Relaxed structures from a DFT study of interstitial H in a stack of monoclinic HfO2(010) between Pt(111) electrodes

They can include metastable forms and reference structures, such as a clean host or a free molecule. Learned potentials proposed many of the starting structures, and made any amorphous part.

A periodic cell (HHf56O112Pt80), relaxed in r2SCAN:
249
Lattice="10.9768 0 0 3.1423 9.7328 0 -0.1696 0.1661 30.4492" pbc="T T T"
Pt 6.242 4.588 0.001
Pt 10.563 7.226 0.042
Pt 6.655 9.643 0.008
Pt 9.34 9.607 0.047
Pt 7.561 2.179 0.073
Pt 10.302 2.302 0.055
Pt 9.064 4.785 0.062
Pt 5.147 7.127 0.102
Pt 12.002 9.56 0.081
Pt 3.805 9.654 0.103
Pt 2.351 7.165 0.183
Pt 3.475 1.462 2.248
Pt 2.183 3.89 2.225
Pt 4.927 3.859 2.239
Pt 0.733 1.5 2.312
Pt 7.69 3.861 2.331
Pt 10.427 3.895 2.343
Pt 3.7 6.287 2.307
Pt 6.447 6.295 2.28
Pt 5.163 8.796 2.303
Pt 6.176 1.44 2.383
Pt 8.95 1.444 2.449
Pt 9.175 6.315 2.373
Pt 11.909 6.322 2.377
Pt 7.907 8.748 2.372
Pt 10.629 8.771 2.448
Pt 13.398 8.772 2.416
Pt 3.564 3.011 4.503
Pt 5.048 5.453 4.534
Pt 2.1 0.599 4.599
Pt 6.314 3.005 4.588
Pt 11.804 3.029 4.611
Pt 2.322 5.445 4.587
Pt 7.799 5.473 4.59
Pt 3.787 7.899 4.638
Pt 6.513 7.898 4.571
Pt 12.039 7.891 4.635
Pt 4.839 0.579 4.652
Pt 10.341 0.605 4.709
Pt 9.063 3.043 4.684
Pt 10.544 5.461 4.683
Pt 9.284 7.908 4.677
Pt 7.603 0.604 4.774
H 11.998 7.991 6.427
Pt 4.934 2.152 6.846
Pt 3.678 4.601 6.786
Pt 6.458 4.63 6.778
Pt 5.176 7.058 6.832
Pt 2.208 2.151 6.878
Pt 11.904 4.613 6.915
Pt 7.928 7.033 6.881
Pt 6.609 9.423 6.91
Pt 3.869 9.469 6.945
Pt 10.451 2.208 6.993
Pt 7.734 2.256 7.002
Pt 9.171 4.617 6.987
Pt 2.49 7.011 7.038
Pt 10.59 7.013 7.048
Pt 9.353 9.479 7.025
Pt 12.126 9.6 7.157
Pt 5.107 3.835 8.975
Pt 3.533 1.228 9.139
Pt 2.366 3.817 9.071
Pt 6.519 6.206 9.096
Pt 0.714 1.232 9.189
Pt 6.35 1.429 9.155
Pt 12.04 6.231 9.334
Pt 3.797 6.278 9.264
Pt 7.911 8.476 9.287
Pt 10.586 3.811 9.429
Pt 7.89 3.926 9.37
Pt 5.172 8.595 9.364
Pt 10.675 8.661 9.351
Pt 13.427 8.623 9.521
Pt 9.038 1.387 9.592
Pt 9.363 6.202 9.552
O 6.323 1.814 11.117
O 2.43 3.695 11.088
O 3.561 0.941 11.161
O 0.866 1.245 11.214
O 4.377 5.995 11.219
O 7.523 4.377 11.419
O 7.76 8.013 11.42
O 10.293 8.879 11.41
Hf 11.543 3.106 11.761
Hf 6.352 6.161 11.819
Hf 12.349 8.844 11.947
Hf 5.315 0.297 11.992
Hf 7.916 2.536 12.23
Hf 9.573 7.011 12.226
Hf 5.224 9.691 12.251
Hf 3.494 4.657 12.482
O 11.665 7.174 12.746
O 9.949 2.496 12.862
O 5.485 4.814 13.085
O 3.059 9.042 13.183
O 8.536 0.481 13.34
O 5.443 7.769 13.269
O 3.768 0.14 13.404
O 1.466 4.119 13.377
O 7.777 6.475 13.399
O 6.2 1.623 13.473
O 10.068 5.435 13.466
O 1.416 1.367 13.627
O 3.846 3.017 13.627
O 9.241 8.604 13.633
O 2.995 6.105 13.746
O 7.757 3.531 13.952
Hf 10.395 1.079 14.354
Hf 11.942 5.871 14.398
Hf 7.281 8.251 14.516
Hf 5.707 3.408 14.554
Hf 3.853 7.595 14.805
Hf 7.003 0.298 14.939
Hf 2.306 2.71 14.938
Hf 8.577 5.121 14.921
O 12.776 7.486 15.428
O 11.2 2.565 15.53
O 6.526 4.986 15.62
O 8.187 9.748 15.7
O 8.891 0.842 15.884
O 5.738 8.11 15.906
O 3.416 9.376 15.916
O 1.842 4.501 15.99
O 10.481 5.686 15.955
O 8.127 6.911 16.035
O 6.541 2.028 16.085
O 4.209 3.248 16.07
O 10.484 8.585 16.343
O 2.618 1.292 16.355
O 8.886 3.787 16.447
O 4.139 6.233 16.353
Hf 10.911 3.897 17.046
Hf 12.486 8.762 16.985
Hf 4.635 1.43 17.094
Hf 6.181 6.328 17.068
Hf 8.09 2.246 17.518
Hf 3.368 4.677 17.485
Hf 9.664 7.093 17.492
Hf 4.925 9.517 17.465
O 11.705 7.216 18.108
O 10.113 2.355 18.151
O 5.376 4.823 18.188
O 6.936 9.652 18.182
O 1.471 4.083 18.512
O 7.733 6.52 18.543
O 3.037 8.95 18.474
O 8.515 0.426 18.573
O 6.161 1.649 18.583
O 3.813 2.866 18.633
O 10.097 5.307 18.613
O 5.37 7.735 18.594
O 1.475 1.137 18.955
O 7.736 3.581 18.997
O 3.04 6.015 18.989
O 9.338 8.44 18.986
Hf 10.425 0.994 19.623
Hf 11.993 5.885 19.63
Hf 5.709 3.455 19.658
Hf 7.295 8.307 19.65
Hf 6.98 0.259 20.076
Hf 2.281 2.664 20.069
Hf 8.553 5.125 20.091
Hf 3.843 7.551 20.065
O 11.239 2.521 20.733
O 12.779 7.439 20.724
O 6.529 4.976 20.769
O 8.102 9.843 20.752
O 8.883 0.821 21.09
O 4.188 3.263 21.127
O 10.457 5.72 21.118
O 5.761 8.122 21.106
O 1.819 4.471 21.17
O 8.105 6.908 21.224
O 3.412 9.349 21.174
O 6.52 2.035 21.257
O 8.898 3.73 21.524
O 4.172 6.199 21.546
O 2.639 1.311 21.558
O 10.425 8.66 21.604
Hf 10.888 3.889 22.198
Hf 6.188 6.346 22.236
Hf 12.468 8.784 22.225
Hf 4.646 1.465 22.258
Hf 3.346 4.652 22.632
Hf 8.069 2.216 22.691
Hf 9.653 7.132 22.684
Hf 4.948 9.524 22.655
O 10.095 2.368 23.333
O 5.338 4.841 23.362
O 11.675 7.25 23.353
O 7.013 9.649 23.364
O 3.798 2.873 23.725
O 1.437 4.069 23.701
O 10.072 5.301 23.709
O 7.741 6.598 23.742
O 5.38 7.73 23.728
O 3.032 8.92 23.671
O 8.499 0.431 23.766
O 6.17 1.623 23.855
O 7.676 3.669 24.01
O 1.508 1.125 24.143
O 2.981 6.013 24.103
O 9.416 8.394 24.336
Hf 10.433 0.989 24.786
Hf 5.677 3.459 24.796
Hf 11.959 5.844 24.776
Hf 7.353 8.369 24.87
Hf 8.512 5.159 25.163
Hf 3.885 7.483 25.18
Hf 2.307 2.687 25.278
Hf 7.046 0.239 25.441
O 6.557 4.959 25.875
O 11.282 2.426 25.964
O 12.858 7.187 26.137
O 8.176 9.828 26.056
O 8.93 0.713 26.204
O 4.203 3.128 26.212
O 10.354 5.679 26.179
O 5.756 8.12 26.188
O 3.421 9.215 26.235
O 8.912 3.551 26.328
O 1.746 4.423 26.364
O 4.246 6.037 26.633
O 8.082 6.894 26.597
O 6.557 2.022 26.724
O 2.605 1.336 26.77
O 10.593 8.529 27.072
Hf 10.695 3.792 27.328
Hf 6.193 6.305 27.415
Hf 4.563 1.525 27.459
Hf 12.666 8.953 27.466
Hf 4.991 9.432 27.738
Hf 2.616 5.64 27.797
Hf 9.791 6.829 27.907
Hf 7.761 3.176 27.994
O 6.31 4.572 28.407
O 8.935 4.963 28.383
O 11.491 5.44 28.373
O 6.9 9.621 28.448
O 9.691 2.482 28.495
O 2.207 7.39 28.617
O 5.038 7.535 28.552
O 3.22 9.869 28.561
Pt 4.698 2.392 30.117
Pt 3.391 4.789 30.191
Pt 1.962 2.472 30.284
Pt 11.687 4.91 30.44
Pt 7.721 7.349 30.397

A periodic cell (HHf56O112Pt80), relaxed in r2SCAN:
249
Lattice="10.9768 0 0 3.1423 9.7328 0 -0.1696 0.1661 30.4492" pbc="T T T"
Pt 10.571 7.224 0.048
Pt 6.662 9.635 0.008
Pt 9.349 9.604 0.048
Pt 7.571 2.176 0.071
Pt 10.311 2.298 0.051
Pt 9.072 4.78 0.06
Pt 5.155 7.122 0.1
Pt 3.812 9.648 0.102
Pt 12.01 9.557 0.092
Pt 2.358 7.161 0.187
Pt 3.498 1.467 2.246
Pt 2.204 3.896 2.224
Pt 4.948 3.863 2.236
Pt 0.755 1.506 2.304
Pt 7.708 3.866 2.328
Pt 10.446 3.9 2.341
Pt 3.716 6.288 2.305
Pt 6.462 6.298 2.28
Pt 5.181 8.8 2.297
Pt 6.197 1.441 2.383
Pt 8.968 1.451 2.446
Pt 9.188 6.316 2.374
Pt 11.923 6.324 2.386
Pt 7.926 8.748 2.373
Pt 13.408 8.77 2.425
Pt 10.646 8.771 2.459
Pt 3.588 3.015 4.5
Pt 5.068 5.452 4.535
Pt 2.13 0.605 4.594
Pt 4.862 0.586 4.647
Pt 6.337 3.009 4.589
Pt 11.83 3.041 4.609
Pt 2.342 5.448 4.589
Pt 7.817 5.479 4.593
Pt 3.822 7.901 4.623
Pt 6.537 7.899 4.574
Pt 10.378 0.633 4.688
Pt 9.083 3.056 4.683
Pt 10.562 5.469 4.688
Pt 9.299 7.914 4.681
Pt 12.041 7.888 4.668
Pt 7.632 0.617 4.782
H 12.822 8.417 6.129
Pt 4.95 2.149 6.843
Pt 3.697 4.598 6.785
Pt 6.48 4.638 6.779
Pt 5.187 7.058 6.83
Pt 2.223 2.154 6.875
Pt 11.915 4.617 6.918
Pt 7.969 7.037 6.889
Pt 6.628 9.419 6.909
Pt 3.898 9.479 6.944
Pt 10.463 2.203 6.99
Pt 7.754 2.267 7.011
Pt 9.202 4.633 6.98
Pt 2.473 6.988 7.05
Pt 10.667 7.071 7.014
Pt 9.366 9.483 7.018
Pt 12.109 9.586 7.18
Pt 5.117 3.825 8.972
Pt 3.536 1.22 9.138
Pt 2.373 3.804 9.072
Pt 6.529 6.201 9.091
Pt 0.717 1.222 9.191
Pt 6.355 1.409 9.156
Pt 12.038 6.21 9.337
Pt 3.803 6.265 9.263
Pt 7.912 8.473 9.285
Pt 10.589 3.8 9.426
Pt 7.89 3.908 9.361
Pt 5.174 8.583 9.371
Pt 10.676 8.623 9.354
Pt 9.365 6.194 9.528
Pt 13.432 8.608 9.521
Pt 9.042 1.373 9.595
O 6.329 1.812 11.116
O 2.439 3.684 11.09
O 3.565 0.934 11.16
O 0.868 1.239 11.216
O 4.384 5.989 11.218
O 7.537 4.381 11.416
O 7.766 8.005 11.419
O 10.295 8.874 11.409
Hf 11.55 3.103 11.759
Hf 6.358 6.158 11.817
Hf 12.352 8.842 11.945
Hf 5.32 0.295 11.991
Hf 7.922 2.538 12.228
Hf 9.577 7.008 12.224
Hf 5.228 9.687 12.251
Hf 3.5 4.654 12.481
O 11.669 7.171 12.744
O 9.954 2.494 12.86
O 5.491 4.81 13.084
O 3.063 9.039 13.182
O 8.54 0.479 13.339
O 5.447 7.766 13.269
O 3.774 0.137 13.402
O 1.47 4.117 13.375
O 7.781 6.473 13.4
O 6.204 1.62 13.472
O 10.072 5.433 13.464
O 1.421 1.364 13.627
O 3.851 3.015 13.628
O 9.247 8.6 13.632
O 3 6.103 13.745
O 7.762 3.529 13.951
Hf 10.399 1.077 14.353
Hf 11.947 5.87 14.396
Hf 7.286 8.248 14.515
Hf 5.712 3.406 14.554
Hf 3.857 7.593 14.803
Hf 7.008 0.296 14.937
Hf 2.31 2.708 14.937
Hf 8.582 5.119 14.92
O 12.781 7.484 15.427
O 11.204 2.564 15.529
O 6.532 4.984 15.62
O 8.191 9.746 15.698
O 8.896 0.841 15.883
O 5.743 8.109 15.905
O 3.42 9.375 15.915
O 1.847 4.499 15.989
O 10.486 5.685 15.954
O 8.132 6.909 16.035
O 6.546 2.026 16.084
O 4.214 3.247 16.07
O 10.489 8.584 16.342
O 2.623 1.291 16.354
O 8.891 3.785 16.447
O 4.144 6.231 16.352
Hf 10.916 3.896 17.044
Hf 12.491 8.76 16.985
Hf 4.641 1.428 17.093
Hf 6.186 6.326 17.067
Hf 8.095 2.245 17.517
Hf 3.373 4.676 17.484
Hf 9.669 7.092 17.491
Hf 4.93 9.516 17.464
O 11.711 7.215 18.108
O 10.118 2.354 18.151
O 5.38 4.822 18.187
O 6.941 9.651 18.182
O 1.476 4.082 18.512
O 7.739 6.519 18.542
O 3.042 8.949 18.473
O 8.521 0.424 18.573
O 6.166 1.648 18.582
O 3.818 2.864 18.633
O 10.102 5.306 18.613
O 5.376 7.734 18.593
O 1.48 1.137 18.954
O 7.742 3.58 18.996
O 3.045 6.014 18.988
O 9.343 8.439 18.985
Hf 10.431 0.994 19.622
Hf 11.998 5.884 19.629
Hf 5.714 3.454 19.658
Hf 7.301 8.307 19.65
Hf 6.985 0.258 20.075
Hf 2.287 2.663 20.068
Hf 8.558 5.124 20.091
Hf 3.849 7.551 20.064
O 11.245 2.52 20.732
O 12.785 7.438 20.724
O 6.535 4.976 20.768
O 8.108 9.842 20.752
O 8.888 0.821 21.089
O 4.193 3.263 21.126
O 10.463 5.72 21.117
O 5.767 8.122 21.105
O 1.824 4.47 21.17
O 8.111 6.907 21.224
O 3.417 9.348 21.173
O 6.526 2.035 21.256
O 8.904 3.73 21.523
O 4.178 6.199 21.546
O 2.644 1.31 21.557
O 10.431 8.66 21.604
Hf 10.894 3.889 22.197
Hf 6.194 6.345 22.235
Hf 12.474 8.784 22.225
Hf 4.652 1.465 22.258
Hf 3.351 4.652 22.632
Hf 8.075 2.215 22.691
Hf 9.659 7.131 22.684
Hf 4.954 9.523 22.654
O 10.101 2.368 23.332
O 5.344 4.84 23.36
O 11.681 7.25 23.353
O 7.019 9.649 23.364
O 3.804 2.873 23.725
O 1.443 4.069 23.701
O 10.078 5.301 23.709
O 7.747 6.598 23.741
O 5.386 7.729 23.727
O 3.038 8.92 23.671
O 8.505 0.431 23.765
O 6.176 1.623 23.854
O 7.682 3.669 24.009
O 1.515 1.125 24.143
O 2.987 6.013 24.103
O 9.422 8.394 24.335
Hf 10.439 0.989 24.785
Hf 5.683 3.46 24.796
Hf 11.964 5.844 24.776
Hf 7.36 8.369 24.87
Hf 8.518 5.16 25.163
Hf 3.892 7.483 25.179
Hf 2.313 2.687 25.277
Hf 7.051 0.239 25.441
O 6.562 4.963 25.87
O 11.287 2.427 25.962
O 12.865 7.188 26.137
O 8.182 9.828 26.056
O 8.936 0.713 26.204
O 4.209 3.129 26.211
O 10.36 5.68 26.179
O 5.763 8.121 26.188
O 3.427 9.216 26.234
O 8.918 3.552 26.327
O 1.752 4.424 26.365
O 4.251 6.038 26.633
O 8.088 6.894 26.597
O 6.563 2.022 26.723
O 2.61 1.337 26.771
O 10.599 8.528 27.073
Hf 10.702 3.793 27.327
Hf 6.2 6.306 27.414
Hf 4.569 1.526 27.459
Hf 12.673 8.95 27.462
Hf 4.997 9.432 27.738
Hf 2.622 5.641 27.797
Hf 9.796 6.829 27.911
Hf 7.769 3.173 27.993
O 6.321 4.571 28.402
O 8.945 4.961 28.383
O 11.498 5.44 28.374
O 6.905 9.622 28.448
O 9.7 2.48 28.492
O 2.209 7.39 28.62
O 5.043 7.534 28.551
O 3.224 9.865 28.562
Pt 4.707 2.388 30.116
Pt 3.4 4.784 30.188
Pt 1.971 2.467 30.29
Pt 6.08 4.749 30.446
Pt 11.695 4.906 30.439
Pt 7.731 7.345 30.394

A periodic cell (HHf56O112Pt80), relaxed in r2SCAN:
249
Lattice="10.9768 0 0 3.1423 9.7328 0 -0.1696 0.1661 30.4492" pbc="T T T"
Pt 10.307 2.295 0.046
Pt 10.57 7.218 0.048
Pt 6.661 9.636 0.007
Pt 9.346 9.598 0.042
Pt 7.565 2.172 0.062
Pt 9.07 4.777 0.062
Pt 5.156 7.123 0.104
Pt 3.808 9.644 0.105
Pt 12.007 9.551 0.089
Pt 2.357 7.157 0.189
Pt 3.487 1.461 2.241
Pt 2.201 3.893 2.22
Pt 4.941 3.864 2.233
Pt 0.753 1.506 2.295
Pt 7.701 3.864 2.325
Pt 10.441 3.896 2.341
Pt 3.709 6.285 2.311
Pt 6.455 6.296 2.284
Pt 5.165 8.792 2.31
Pt 6.181 1.44 2.366
Pt 8.961 1.451 2.426
Pt 9.182 6.311 2.378
Pt 11.916 6.316 2.387
Pt 7.915 8.742 2.375
Pt 13.393 8.757 2.435
Pt 10.638 8.761 2.459
Pt 3.584 3.015 4.503
Pt 5.058 5.451 4.541
Pt 2.136 0.601 4.599
Pt 4.846 0.581 4.644
Pt 6.324 3.019 4.58
Pt 11.832 3.044 4.61
Pt 2.335 5.433 4.594
Pt 7.805 5.474 4.599
Pt 3.79 7.89 4.65
Pt 6.522 7.891 4.582
Pt 7.578 0.633 4.733
Pt 10.418 0.653 4.658
Pt 9.077 3.053 4.68
Pt 10.543 5.455 4.69
Pt 12.036 7.821 4.7
Pt 9.288 7.904 4.684
H 12.179 9.472 5.466
Pt 4.941 2.143 6.842
Pt 3.686 4.612 6.792
Pt 6.477 4.623 6.781
Pt 5.178 7.054 6.84
Pt 2.212 2.147 6.878
Pt 11.909 4.62 6.915
Pt 7.969 7.029 6.893
Pt 6.624 9.411 6.912
Pt 3.88 9.461 6.946
Pt 7.747 2.22 6.997
Pt 10.45 2.178 6.992
Pt 9.188 4.606 6.99
Pt 2.455 7.048 7.021
Pt 10.667 7.068 7.006
Pt 9.371 9.478 7.026
Pt 12.141 9.499 7.233
Pt 5.122 3.82 8.969
Pt 3.542 1.215 9.138
Pt 2.378 3.8 9.067
Pt 6.534 6.195 9.09
Pt 0.72 1.212 9.19
Pt 6.365 1.415 9.157
Pt 3.813 6.265 9.243
Pt 12.058 6.213 9.293
Pt 7.922 8.467 9.289
Pt 10.599 3.795 9.418
Pt 7.907 3.918 9.368
Pt 5.185 8.582 9.382
Pt 10.688 8.634 9.376
Pt 9.383 6.195 9.528
Pt 9.046 1.369 9.609
Pt 13.451 8.598 9.561
O 6.326 1.812 11.118
O 2.43 3.692 11.086
O 3.566 0.935 11.162
O 0.874 1.243 11.215
O 4.376 5.983 11.208
O 7.534 4.379 11.418
O 7.765 8.002 11.42
O 10.288 8.871 11.42
Hf 11.545 3.102 11.759
Hf 6.348 6.159 11.816
Hf 5.318 0.294 11.995
Hf 12.348 8.841 11.959
Hf 7.919 2.537 12.228
Hf 9.57 7.004 12.228
Hf 5.227 9.685 12.25
Hf 3.495 4.653 12.48
O 11.663 7.164 12.744
O 9.951 2.492 12.862
O 5.486 4.809 13.081
O 3.058 9.039 13.192
O 8.535 0.48 13.348
O 5.442 7.763 13.267
O 3.77 0.134 13.404
O 1.467 4.115 13.377
O 7.775 6.47 13.4
O 6.199 1.618 13.474
O 10.067 5.428 13.467
O 1.417 1.362 13.629
O 3.846 3.014 13.627
O 9.243 8.596 13.638
O 2.996 6.102 13.745
O 7.757 3.527 13.953
Hf 10.396 1.077 14.357
Hf 11.942 5.866 14.398
Hf 7.282 8.245 14.517
Hf 5.707 3.405 14.553
Hf 3.852 7.592 14.804
Hf 7.003 0.294 14.941
Hf 2.307 2.706 14.937
Hf 8.576 5.116 14.921
O 12.775 7.483 15.428
O 11.2 2.563 15.531
O 6.525 4.983 15.62
O 8.186 9.744 15.701
O 8.892 0.84 15.889
O 5.738 8.107 15.906
O 3.415 9.373 15.919
O 1.842 4.498 15.99
O 10.481 5.684 15.956
O 8.126 6.907 16.037
O 6.541 2.025 16.086
O 4.209 3.245 16.07
O 10.485 8.583 16.346
O 2.618 1.289 16.356
O 8.885 3.784 16.449
O 4.139 6.23 16.355
Hf 10.911 3.895 17.047
Hf 12.487 8.758 16.987
Hf 4.635 1.427 17.095
Hf 6.181 6.325 17.068
Hf 8.09 2.242 17.519
Hf 3.369 4.674 17.485
Hf 9.665 7.09 17.493
Hf 4.925 9.514 17.465
O 11.706 7.213 18.11
O 10.113 2.353 18.153
O 5.376 4.82 18.188
O 6.937 9.649 18.183
O 1.472 4.08 18.513
O 7.734 6.517 18.543
O 3.037 8.947 18.476
O 8.516 0.422 18.575
O 6.161 1.646 18.583
O 3.814 2.863 18.634
O 10.098 5.304 18.615
O 5.371 7.732 18.595
O 1.475 1.135 18.956
O 7.737 3.578 18.998
O 3.041 6.012 18.99
O 9.339 8.437 18.987
Hf 10.426 0.992 19.624
Hf 11.994 5.883 19.631
Hf 5.71 3.452 19.659
Hf 7.296 8.305 19.651
Hf 6.981 0.256 20.076
Hf 2.282 2.662 20.07
Hf 8.554 5.122 20.092
Hf 3.844 7.549 20.066
O 11.24 2.518 20.734
O 12.78 7.437 20.725
O 6.53 4.974 20.769
O 8.103 9.841 20.753
O 8.884 0.819 21.091
O 4.189 3.261 21.128
O 10.459 5.718 21.119
O 5.762 8.12 21.107
O 1.82 4.468 21.171
O 8.107 6.905 21.225
O 3.413 9.347 21.175
O 6.521 2.033 21.258
O 8.899 3.728 21.525
O 4.173 6.197 21.548
O 2.64 1.308 21.559
O 10.426 8.658 21.605
Hf 10.889 3.887 22.199
Hf 6.19 6.343 22.237
Hf 12.47 8.782 22.226
Hf 4.647 1.463 22.259
Hf 3.347 4.65 22.634
Hf 8.071 2.214 22.692
Hf 9.654 7.13 22.685
Hf 4.95 9.522 22.656
O 10.097 2.366 23.333
O 5.339 4.839 23.363
O 11.677 7.248 23.354
O 7.015 9.647 23.365
O 3.8 2.87 23.726
O 1.439 4.067 23.702
O 10.074 5.299 23.71
O 7.742 6.596 23.742
O 5.382 7.728 23.728
O 3.033 8.918 23.673
O 8.5 0.429 23.767
O 6.172 1.62 23.854
O 7.678 3.667 24.01
O 1.511 1.123 24.145
O 2.982 6.012 24.104
O 9.418 8.392 24.336
Hf 10.434 0.988 24.788
Hf 5.679 3.457 24.798
Hf 11.961 5.842 24.777
Hf 7.355 8.367 24.871
Hf 8.514 5.158 25.163
Hf 3.887 7.482 25.18
Hf 2.309 2.685 25.279
Hf 7.047 0.237 25.442
O 6.559 4.959 25.874
O 11.284 2.425 25.964
O 12.861 7.186 26.139
O 8.178 9.825 26.057
O 8.932 0.711 26.206
O 4.204 3.126 26.213
O 10.356 5.68 26.18
O 5.758 8.119 26.189
O 3.422 9.214 26.237
O 8.916 3.55 26.325
O 1.748 4.422 26.365
O 4.248 6.036 26.632
O 8.083 6.893 26.598
O 6.558 2.021 26.719
O 2.606 1.335 26.773
O 10.595 8.527 27.075
Hf 10.698 3.793 27.327
Hf 6.195 6.305 27.415
Hf 4.565 1.522 27.46
Hf 12.668 8.949 27.466
Hf 4.992 9.429 27.74
Hf 2.619 5.64 27.797
Hf 9.791 6.828 27.911
Hf 7.765 3.173 27.989
O 6.317 4.571 28.403
O 8.942 4.959 28.382
O 11.495 5.439 28.374
O 6.902 9.615 28.447
O 9.695 2.477 28.488
O 2.208 7.388 28.622
O 5.039 7.532 28.553
O 3.221 9.863 28.565
Pt 4.703 2.386 30.113
Pt 3.397 4.783 30.186
Pt 1.967 2.465 30.284
Pt 6.075 4.747 30.444
Pt 11.694 4.905 30.439
Pt 7.729 7.343 30.397
